Relaxed structures from a DFT study of Ti substituting for Al at the metastable form of the coincidence interface of RuAl(110) with O-terminated α-quartz SiO2(0001)

They can include metastable forms and reference structures, such as a clean host or a free molecule. Learned potentials proposed many of the starting structures, and made any amorphous part.

A slab (Al65O72Ru66Si30Ti, net moment 7 μB), relaxed in r2SCAN with the first 38 atoms held:
234
Lattice="0 8.4365 0 -14.9137 0 0 0 0 36.83" pbc="T T F"
Si -7.109 1.477 15.143
Si -12.149 1.539 15.18
Si -4.589 5.694 15.153
Si -9.642 5.775 15.157
Si -14.53 5.957 15.245
Si -2.191 1.655 15.305
O -5.841 2.028 15.995
O -3.254 6.054 16.011
O -13.243 0.809 16.136
O -10.845 1.827 16.102
O -10.687 4.999 16.139
O -5.65 5.104 16.231
O -13.221 6.101 16.18
O -8.434 6.204 16.172
O -8.008 0.705 16.287
O -0.905 1.721 16.315
O -3.345 1.263 16.419
O -0.666 5.483 16.441
Al -2.251 5.518 17.443
Al -5.066 1.272 17.483
Al -14.29 1.354 17.501
Ru -9.938 3.483 17.603
Ru -6.444 3.463 17.618
Al -10.987 1.09 17.748
Al -8.128 5.328 17.744
Al -11.145 5.762 17.732
Ru -9.379 7.643 17.661
Ru -12.75 7.711 17.687
Ru -3.587 7.673 17.713
Al -8.199 1.656 17.82
Ru -0.695 3.489 17.815
Al -14.022 5.457 17.786
Ru -6.732 7.784 17.778
Al -2.129 1.328 17.915
Ru -3.637 3.45 17.902
Al -5.231 5.747 17.865
Ru -0.716 7.587 17.907
Ru -12.616 3.34 17.99
O -3.821 2.891 6.539
O -10.698 7.762 6.498
O -8.728 2.829 6.588
O -1.264 7.032 6.572
O -6.33 7.069 6.592
O -13.502 3.028 6.669
O -4.758 2.113 7.599
O -12.024 5.123 7.56
O -2.283 6.342 7.617
O -9.627 2.009 7.65
O -7.225 6.281 7.682
O -12.548 6.458 7.765
Si -13.15 3.913 7.931
Si -11.303 7.562 7.98
Si -8.736 3.276 8.14
Si -3.821 3.349 8.089
Si -6.301 7.539 8.137
Si -1.307 7.548 8.104
O -1.893 0.547 8.483
O -12.094 0.376 8.633
O -4.467 4.713 8.588
O -6.961 0.453 8.655
O -9.455 4.584 8.672
O -14.402 4.664 8.666
O -12.457 2.996 9.1
O -7.485 2.983 9.125
O -2.607 3 9.09
O -10.189 7.08 9.073
O -5.05 7.221 9.111
O -0.147 7.214 9.166
Si -12.057 1.57 9.707
Si -2.03 1.614 9.683
Si -4.547 5.823 9.748
Si -6.997 1.594 9.787
Si -14.495 5.814 9.769
Si -9.589 5.757 9.759
O -10.559 1.692 10.327
O -0.613 1.909 10.381
O -8.134 6.03 10.434
O -5.543 1.827 10.462
O -13.072 6.062 10.488
O -3.117 6.085 10.458
O -3.046 1.03 10.81
O -8.037 1.141 10.942
O -13.062 1.203 10.948
O -5.605 5.308 10.86
O -0.61 5.371 10.948
O -10.581 5.279 10.954
Si -9.538 1.323 11.506
Si -4.47 1.254 11.524
Si -7.06 5.506 11.522
Si -14.528 1.446 11.556
Si -12.029 5.562 11.596
Si -2.06 5.599 11.58
O -4.973 8.287 12.148
O -7.488 4.096 12.196
O -2.527 4.18 12.199
O -9.947 8.375 12.236
O -0.193 0.1 12.255
O -12.524 4.219 12.346
O -9.568 2.527 12.596
O -4.3 2.311 12.748
O -14.515 2.57 12.732
O -6.953 6.622 12.693
O -11.962 6.725 12.718
O -2.001 6.704 12.778
Si -8.537 3.542 13.297
Si -3.447 3.535 13.342
Si -5.948 7.715 13.302
Si -10.984 7.83 13.34
Si -13.545 3.64 13.443
Si -1.098 7.883 13.409
O -6.798 0.495 13.923
O -11.862 0.619 13.9
O -4.43 4.652 13.942
O -9.295 4.821 13.919
O -14.431 4.823 14.111
O -2.048 0.528 14.164
O -7.826 2.78 14.526
O -5.09 7.086 14.511
O -2.516 3.05 14.593
O -10.2 7.173 14.587
O -0.129 7.316 14.581
O -12.749 2.947 14.666
Ru -6.613 1.343 19.707
Ru -12.629 1.451 19.654
Ru -3.617 5.537 19.719
Ru -9.619 5.589 19.741
Ru -0.627 1.33 19.805
Ru -9.633 1.358 19.78
Ru -3.714 1.388 19.791
Al -8.133 3.474 19.763
Ru -12.594 5.535 19.766
Ru -6.674 5.597 19.784
Ru -0.725 5.637 19.752
Al -11.116 7.681 19.751
Al -5.127 7.681 19.807
Al -2.124 3.446 19.901
Al -14.215 3.518 19.938
Al -10.999 3.498 19.916
Al -5.22 3.496 19.858
Al -14.035 7.688 19.858
Al -8.156 7.695 19.86
Al -2.235 7.732 19.886
Al -8.11 1.343 21.877
Al -14.082 1.363 21.923
Al -11.138 1.377 21.883
Al -5.173 1.372 21.916
Al -2.175 1.354 21.904
Ru -12.61 3.479 21.932
Ru -9.584 3.462 21.939
Ru -6.669 3.48 21.917
Ru -3.665 3.466 21.935
Al -14.118 5.587 21.901
Al -11.096 5.571 21.897
Al -8.157 5.603 21.904
Al -5.129 5.572 21.877
Al -2.182 5.588 21.924
Ru -12.591 7.686 21.895
Ru -9.651 7.699 21.905
Ru -6.629 7.684 21.917
Ru -3.676 7.69 21.928
Ru -0.672 7.69 21.933
Ru -0.696 3.47 21.985
Ru -12.609 1.361 24.011
Ru -9.631 1.371 24.004
Ru -6.644 1.365 24.02
Ru -3.655 1.361 24.028
Ru -0.689 1.365 24.031
Al -11.119 3.474 24.032
Al -5.148 3.466 24.034
Ru -12.614 5.58 23.999
Ru -9.624 5.573 24.029
Ru -6.633 5.574 24.007
Ru -3.667 5.583 24.031
Ru -0.689 5.578 24.032
Al -14.095 7.69 24.038
Al -11.135 7.688 24.019
Al -8.148 7.689 23.998
Al -5.138 7.692 24.023
Al -2.171 7.687 24.047
Al -14.091 3.471 24.064
Al -8.124 3.472 24.064
Al -2.193 3.473 24.081
Al -14.109 1.362 26.114
Al -11.14 1.374 26.085
Al -8.13 1.357 26.068
Al -5.139 1.365 26.119
Al -14.099 5.581 26.102
Al -11.149 5.572 26.08
Al -8.091 5.579 26.096
Al -5.159 5.571 26.122
Ru -9.661 7.686 26.13
Ru -6.629 7.691 26.105
Al -2.179 1.364 26.165
Ru -12.589 3.471 26.162
Ru -9.579 3.478 26.217
Ru -6.659 3.462 26.205
Ru -3.687 3.467 26.173
Ru -0.686 3.472 26.169
Al -2.195 5.577 26.169
Ru -12.615 7.693 26.16
Ru -3.666 7.694 26.153
Ru -0.682 7.688 26.155
Ti -8.144 7.698 28.126
Ru -9.672 1.352 28.191
Ru -6.648 1.373 28.216
Al -14.088 3.469 28.198
Al -2.166 3.483 28.195
Ru -9.689 5.596 28.187
Al -14.084 7.694 28.221
Al -5.143 7.651 28.221
Al -2.196 7.679 28.191
Ru -0.655 1.341 28.341
Ru -12.598 1.38 28.29
Al -11.042 3.467 28.269
Al -5.191 3.485 28.299
Ru -12.588 5.566 28.278
Ru -6.642 5.596 28.296
Ru -3.715 5.56 28.313
Ru -0.634 5.6 28.313
Al -11.221 7.699 28.305
Ru -3.706 1.379 28.369
Ru -8.091 3.486 28.412
Al -2.182 5.567 30.138
Al -5.254 1.006 30.229
Al -2.158 1.376 30.18
Al -8.209 1.517 30.216
Al -8.294 5.326 30.244
Ru -6.968 7.626 30.248
Ru -11.04 1.314 30.283
Al -14.064 1.712 30.295
Ru -12.382 3.482 30.339
Al -14.063 5.246 30.274
Ru -11.053 5.668 30.273
Ru -9.579 7.687 30.309

A slab (Al65O72Ru66Si30Ti, net moment 6.7 μB), relaxed in r2SCAN with the first 38 atoms held:
234
Lattice="0 8.4365 0 -14.9137 0 0 0 0 36.83" pbc="T T F"
Si -7.109 1.477 15.143
Si -12.149 1.539 15.18
Si -4.589 5.694 15.153
Si -9.642 5.775 15.157
Si -14.53 5.957 15.245
Si -2.191 1.655 15.305
O -5.841 2.028 15.995
O -3.254 6.054 16.011
O -13.243 0.809 16.136
O -10.845 1.827 16.102
O -10.687 4.999 16.139
O -5.65 5.104 16.231
O -13.221 6.101 16.18
O -8.434 6.204 16.172
O -8.008 0.705 16.287
O -0.905 1.721 16.315
O -3.345 1.263 16.419
O -0.666 5.483 16.441
Al -2.251 5.518 17.443
Al -5.066 1.272 17.483
Al -14.29 1.354 17.501
Ru -9.938 3.483 17.603
Ru -6.444 3.463 17.618
Al -10.987 1.09 17.748
Al -8.128 5.328 17.744
Al -11.145 5.762 17.732
Ru -9.379 7.643 17.661
Ru -12.75 7.711 17.687
Ru -3.587 7.673 17.713
Al -8.199 1.656 17.82
Ru -0.695 3.489 17.815
Al -14.022 5.457 17.786
Ru -6.732 7.784 17.778
Al -2.129 1.328 17.915
Ru -3.637 3.45 17.902
Al -5.231 5.747 17.865
Ru -0.716 7.587 17.907
Ru -12.616 3.34 17.99
O -3.82 2.891 6.539
O -10.698 7.763 6.498
O -8.729 2.828 6.588
O -1.264 7.032 6.572
O -6.33 7.07 6.592
O -13.501 3.03 6.669
O -4.758 2.113 7.599
O -12.022 5.123 7.564
O -2.283 6.342 7.616
O -9.628 2.009 7.652
O -7.225 6.281 7.682
O -12.547 6.459 7.764
Si -13.149 3.913 7.931
Si -11.302 7.563 7.981
Si -8.736 3.276 8.14
Si -3.821 3.349 8.089
Si -6.301 7.539 8.137
Si -1.308 7.548 8.104
O -1.894 0.548 8.483
O -12.093 0.377 8.633
O -4.467 4.713 8.588
O -6.962 0.453 8.655
O -9.454 4.585 8.672
O -14.402 4.665 8.666
O -12.457 2.996 9.101
O -7.485 2.983 9.124
O -2.607 3.001 9.091
O -10.189 7.08 9.073
O -5.05 7.221 9.111
O -0.148 7.215 9.167
Si -12.057 1.57 9.707
Si -2.03 1.615 9.683
Si -4.547 5.823 9.748
Si -6.997 1.594 9.787
Si -14.495 5.815 9.77
Si -9.589 5.758 9.758
O -10.559 1.693 10.328
O -0.613 1.909 10.382
O -8.135 6.031 10.435
O -5.543 1.827 10.462
O -13.072 6.062 10.488
O -3.117 6.085 10.458
O -3.046 1.03 10.81
O -8.037 1.141 10.943
O -13.061 1.203 10.948
O -5.605 5.308 10.86
O -0.61 5.371 10.948
O -10.582 5.279 10.954
Si -9.538 1.323 11.507
Si -4.47 1.254 11.525
Si -7.061 5.506 11.522
Si -14.528 1.446 11.557
Si -12.03 5.562 11.596
Si -2.06 5.598 11.58
O -4.973 8.287 12.148
O -7.489 4.095 12.196
O -2.527 4.18 12.199
O -9.948 8.375 12.236
O -0.193 0.1 12.255
O -12.524 4.219 12.346
O -9.568 2.527 12.596
O -4.301 2.31 12.749
O -14.515 2.57 12.732
O -6.953 6.622 12.693
O -11.962 6.725 12.718
O -2.001 6.704 12.778
Si -8.537 3.542 13.297
Si -3.448 3.535 13.342
Si -5.948 7.715 13.303
Si -10.984 7.83 13.34
Si -13.544 3.64 13.443
Si -1.098 7.883 13.409
O -6.798 0.495 13.923
O -11.862 0.619 13.9
O -4.43 4.652 13.943
O -9.295 4.821 13.919
O -14.431 4.823 14.111
O -2.048 0.527 14.164
O -7.825 2.78 14.526
O -5.09 7.086 14.512
O -2.516 3.05 14.593
O -10.2 7.173 14.587
O -0.129 7.316 14.581
O -12.749 2.947 14.666
Ru -6.613 1.345 19.708
Ru -12.629 1.454 19.654
Ru -3.617 5.541 19.722
Ru -9.618 5.589 19.741
Ru -0.626 1.333 19.805
Ru -9.633 1.359 19.78
Ru -3.714 1.39 19.793
Al -8.132 3.475 19.763
Ru -12.594 5.537 19.766
Ru -6.674 5.598 19.784
Ru -0.726 5.64 19.75
Al -11.115 7.682 19.75
Al -5.127 7.684 19.807
Al -2.127 3.449 19.897
Al -14.215 3.521 19.937
Al -10.999 3.5 19.915
Al -5.219 3.499 19.856
Al -14.034 7.691 19.859
Al -8.156 7.697 19.86
Al -2.238 7.736 19.887
Al -8.11 1.345 21.878
Al -14.083 1.365 21.927
Al -11.137 1.378 21.886
Al -5.174 1.373 21.917
Al -2.175 1.355 21.905
Ru -12.608 3.481 21.929
Ru -9.583 3.464 21.937
Ru -6.666 3.481 21.915
Ru -3.665 3.468 21.935
Al -14.117 5.589 21.903
Al -11.095 5.573 21.9
Al -8.156 5.604 21.905
Al -5.132 5.574 21.878
Al -2.183 5.591 21.927
Ru -12.589 7.689 21.894
Ru -9.65 7.701 21.904
Ru -6.63 7.686 21.917
Ru -3.679 7.692 21.931
Ru -0.672 7.692 21.93
Ru -0.701 3.473 21.98
Ru -12.605 1.366 24.017
Ru -9.629 1.375 24.008
Ru -6.644 1.369 24.023
Ru -3.656 1.361 24.03
Ru -0.692 1.366 24.033
Al -14.101 3.471 24.046
Al -11.114 3.476 24.026
Al -5.145 3.467 24.033
Ru -12.612 5.579 24.005
Ru -9.623 5.572 24.032
Ru -6.632 5.572 24.01
Ru -3.67 5.585 24.032
Ru -0.688 5.58 24.034
Al -14.095 7.692 24.035
Al -11.134 7.688 24.018
Al -8.146 7.689 24.002
Al -5.148 7.693 24.03
Al -2.166 7.687 24.039
Al -8.117 3.474 24.056
Al -2.194 3.475 24.083
Al -8.128 1.349 26.08
Al -14.111 1.361 26.115
Al -11.127 1.371 26.094
Al -5.145 1.364 26.129
Al -14.1 5.587 26.108
Al -11.139 5.58 26.09
Al -8.09 5.594 26.107
Al -5.168 5.575 26.134
Ru -9.662 7.687 26.119
Ru -6.628 7.69 26.106
Ru -3.656 7.694 26.139
Al -2.182 1.371 26.17
Ru -12.587 3.473 26.151
Ru -9.564 3.482 26.209
Ru -6.657 3.463 26.197
Ru -3.691 3.467 26.174
Ru -0.679 3.473 26.169
Al -2.194 5.573 26.168
Ru -12.622 7.697 26.158
Ru -0.688 7.69 26.154
Al -8.164 7.725 28.049
Ru -9.659 1.348 28.223
Ru -6.663 1.353 28.236
Al -14.079 3.473 28.195
Ti -11.058 3.482 28.25
Al -2.168 3.48 28.194
Ru -9.663 5.624 28.215
Al -14.109 7.696 28.217
Al -5.117 7.654 28.182
Al -2.202 7.681 28.191
Ru -0.652 1.348 28.345
Ru -12.595 1.369 28.294
Al -5.222 3.487 28.303
Ru -12.586 5.586 28.284
Ru -6.671 5.634 28.341
Ru -3.711 5.551 28.309
Ru -0.635 5.596 28.318
Al -11.211 7.703 28.27
Ru -3.711 1.384 28.379
Ru -8.068 3.49 28.418
Al -2.188 5.567 30.14
Al -5.263 0.922 30.239
Al -2.158 1.367 30.18
Al -8.206 1.556 30.233
Ru -6.983 7.553 30.152
Ru -9.525 7.698 30.239
Ru -11.067 1.243 30.304
Al -14.056 1.717 30.29
Ru -12.351 3.486 30.344
Al -14.058 5.246 30.268
Al -8.352 5.235 30.299
Ru -11.063 5.739 30.297

A slab (Al65O72Ru66Si30Ti, net moment 6.9 μB), relaxed in r2SCAN with the first 38 atoms held:
234
Lattice="0 8.4365 0 -14.9137 0 0 0 0 36.83" pbc="T T F"
Si -7.109 1.477 15.143
Si -12.149 1.539 15.18
Si -4.589 5.694 15.153
Si -9.642 5.775 15.157
Si -14.53 5.957 15.245
Si -2.191 1.655 15.305
O -5.841 2.028 15.995
O -3.254 6.054 16.011
O -13.243 0.809 16.136
O -10.845 1.827 16.102
O -10.687 4.999 16.139
O -5.65 5.104 16.231
O -13.221 6.101 16.18
O -8.434 6.204 16.172
O -8.008 0.705 16.287
O -0.905 1.721 16.315
O -3.345 1.263 16.419
O -0.666 5.483 16.441
Al -2.251 5.518 17.443
Al -5.066 1.272 17.483
Al -14.29 1.354 17.501
Ru -9.938 3.483 17.603
Ru -6.444 3.463 17.618
Al -10.987 1.09 17.748
Al -8.128 5.328 17.744
Al -11.145 5.762 17.732
Ru -9.379 7.643 17.661
Ru -12.75 7.711 17.687
Ru -3.587 7.673 17.713
Al -8.199 1.656 17.82
Ru -0.695 3.489 17.815
Al -14.022 5.457 17.786
Ru -6.732 7.784 17.778
Al -2.129 1.328 17.915
Ru -3.637 3.45 17.902
Al -5.231 5.747 17.865
Ru -0.716 7.587 17.907
Ru -12.616 3.34 17.99
O -3.821 2.893 6.538
O -10.695 7.762 6.5
O -8.731 2.831 6.587
O -1.262 7.031 6.573
O -6.33 7.067 6.593
O -13.503 3.027 6.669
O -9.629 2.01 7.65
O -4.758 2.114 7.598
O -12.025 5.123 7.559
O -2.282 6.341 7.617
O -7.226 6.279 7.683
O -12.547 6.458 7.766
Si -13.15 3.913 7.931
Si -11.302 7.562 7.981
Si -8.737 3.277 8.14
Si -3.821 3.35 8.088
Si -6.302 7.538 8.138
Si -1.307 7.548 8.105
O -1.893 0.547 8.483
O -12.094 0.376 8.633
O -4.467 4.713 8.588
O -6.962 0.452 8.654
O -9.456 4.585 8.673
O -14.402 4.665 8.666
O -12.457 2.995 9.099
O -7.485 2.982 9.123
O -2.607 3.001 9.089
O -10.189 7.08 9.074
O -5.051 7.221 9.111
O -0.147 7.215 9.168
Si -12.057 1.57 9.706
Si -2.03 1.615 9.683
Si -4.547 5.823 9.748
Si -6.997 1.594 9.786
Si -14.494 5.815 9.77
Si -9.589 5.757 9.76
O -10.56 1.694 10.328
O -0.614 1.909 10.382
O -8.134 6.03 10.435
O -5.543 1.827 10.461
O -13.072 6.061 10.488
O -3.117 6.085 10.458
O -3.046 1.03 10.809
O -8.038 1.141 10.941
O -13.062 1.203 10.947
O -5.604 5.308 10.86
O -0.61 5.371 10.948
O -10.581 5.279 10.955
Si -9.539 1.323 11.506
Si -4.471 1.254 11.524
Si -7.06 5.505 11.523
Si -14.529 1.446 11.556
Si -12.029 5.561 11.597
Si -2.06 5.598 11.58
O -4.973 8.287 12.148
O -7.488 4.095 12.197
O -2.527 4.18 12.199
O -9.949 8.375 12.235
O -0.193 0.1 12.255
O -12.524 4.218 12.346
O -9.568 2.526 12.596
O -4.301 2.311 12.748
O -14.515 2.57 12.732
O -6.953 6.622 12.694
O -11.962 6.725 12.718
O -2 6.704 12.778
Si -8.537 3.542 13.297
Si -3.448 3.535 13.341
Si -5.948 7.715 13.303
Si -10.984 7.83 13.34
Si -13.545 3.64 13.443
Si -1.098 7.883 13.409
O -6.798 0.495 13.923
O -11.862 0.619 13.9
O -4.43 4.652 13.943
O -9.295 4.821 13.919
O -14.431 4.823 14.111
O -2.048 0.527 14.164
O -7.825 2.78 14.526
O -5.089 7.087 14.511
O -2.516 3.05 14.592
O -10.2 7.173 14.587
O -0.129 7.316 14.581
O -12.749 2.947 14.667
Ru -6.613 1.347 19.707
Ru -12.63 1.455 19.654
Ru -3.617 5.54 19.721
Ru -9.619 5.591 19.741
Ru -0.626 1.334 19.805
Ru -9.633 1.36 19.78
Ru -3.714 1.393 19.791
Al -8.133 3.476 19.764
Ru -12.595 5.537 19.766
Ru -6.674 5.6 19.783
Ru -0.726 5.641 19.751
Al -11.117 7.683 19.753
Al -5.125 7.685 19.804
Al -14.215 3.522 19.941
Al -11 3.501 19.915
Al -5.22 3.5 19.857
Al -2.124 3.45 19.901
Al -14.034 7.692 19.858
Al -8.156 7.698 19.858
Al -2.239 7.737 19.884
Al -8.109 1.347 21.876
Al -14.083 1.367 21.929
Al -11.14 1.378 21.884
Al -5.172 1.374 21.916
Al -2.175 1.358 21.906
Ru -12.608 3.482 21.936
Ru -9.586 3.466 21.938
Ru -6.667 3.483 21.916
Ru -3.666 3.469 21.936
Al -14.116 5.591 21.905
Al -11.098 5.577 21.898
Al -8.155 5.605 21.902
Al -5.13 5.575 21.876
Al -2.183 5.59 21.927
Ru -12.591 7.691 21.893
Ru -9.648 7.703 21.901
Ru -6.627 7.687 21.911
Ru -3.678 7.693 21.93
Ru -0.677 7.693 21.926
Ru -0.697 3.474 21.987
Ru -12.605 1.363 24.022
Ru -9.631 1.375 24
Ru -6.642 1.373 24.018
Ru -3.656 1.362 24.03
Ru -0.691 1.371 24.035
Al -11.117 3.478 24.038
Al -5.146 3.468 24.035
Ru -12.612 5.585 24.01
Ru -9.624 5.575 24.024
Ru -6.63 5.571 24.006
Ru -3.671 5.587 24.033
Ru -0.688 5.579 24.035
Al -14.11 7.693 24.017
Al -11.133 7.69 24.011
Al -8.136 7.691 23.988
Al -5.148 7.696 24.028
Al -2.165 7.689 24.041
Al -14.089 3.473 24.069
Al -8.124 3.476 24.063
Al -2.196 3.476 24.083
Al -14.114 1.374 26.12
Al -11.124 1.378 26.095
Al -8.125 1.354 26.067
Al -5.147 1.367 26.128
Al -14.105 5.578 26.11
Al -11.133 5.577 26.092
Al -8.089 5.593 26.095
Al -5.17 5.576 26.133
Ru -12.631 7.698 26.148
Ru -9.66 7.689 26.104
Ru -6.63 7.692 26.103
Ru -3.657 7.696 26.139
Al -2.183 1.369 26.172
Ru -12.584 3.475 26.174
Ru -9.566 3.484 26.216
Ru -6.663 3.466 26.2
Ru -3.693 3.469 26.176
Ru -0.687 3.475 26.174
Al -2.195 5.578 26.169
Ru -0.678 7.692 26.159
Al -8.176 7.726 28.047
Ru -9.647 1.355 28.202
Ru -6.669 1.355 28.236
Al -14.101 3.476 28.206
Al -2.17 3.482 28.199
Ru -9.649 5.617 28.202
Al -14.099 7.697 28.239
Ti -11.22 7.701 28.248
Al -5.125 7.655 28.18
Al -2.21 7.684 28.191
Ru -0.659 1.342 28.348
Ru -12.595 1.382 28.295
Al -11.006 3.482 28.277
Al -5.225 3.488 28.302
Ru -12.585 5.575 28.279
Ru -6.676 5.634 28.338
Ru -3.715 5.554 28.309
Ru -0.642 5.607 28.321
Ru -3.716 1.386 28.38
Ru -8.069 3.491 28.437
Al -2.194 5.569 30.141
Al -5.27 0.922 30.238
Al -2.165 1.372 30.183
Al -8.202 1.541 30.234
Ru -6.998 7.555 30.155
Ru -11.004 1.356 30.299
Al -14.065 1.711 30.3
Ru -12.393 3.492 30.326
Al -8.328 5.246 30.302
Al -14.063 5.268 30.276
Ru -11.011 5.649 30.299
Ru -9.54 7.696 30.252
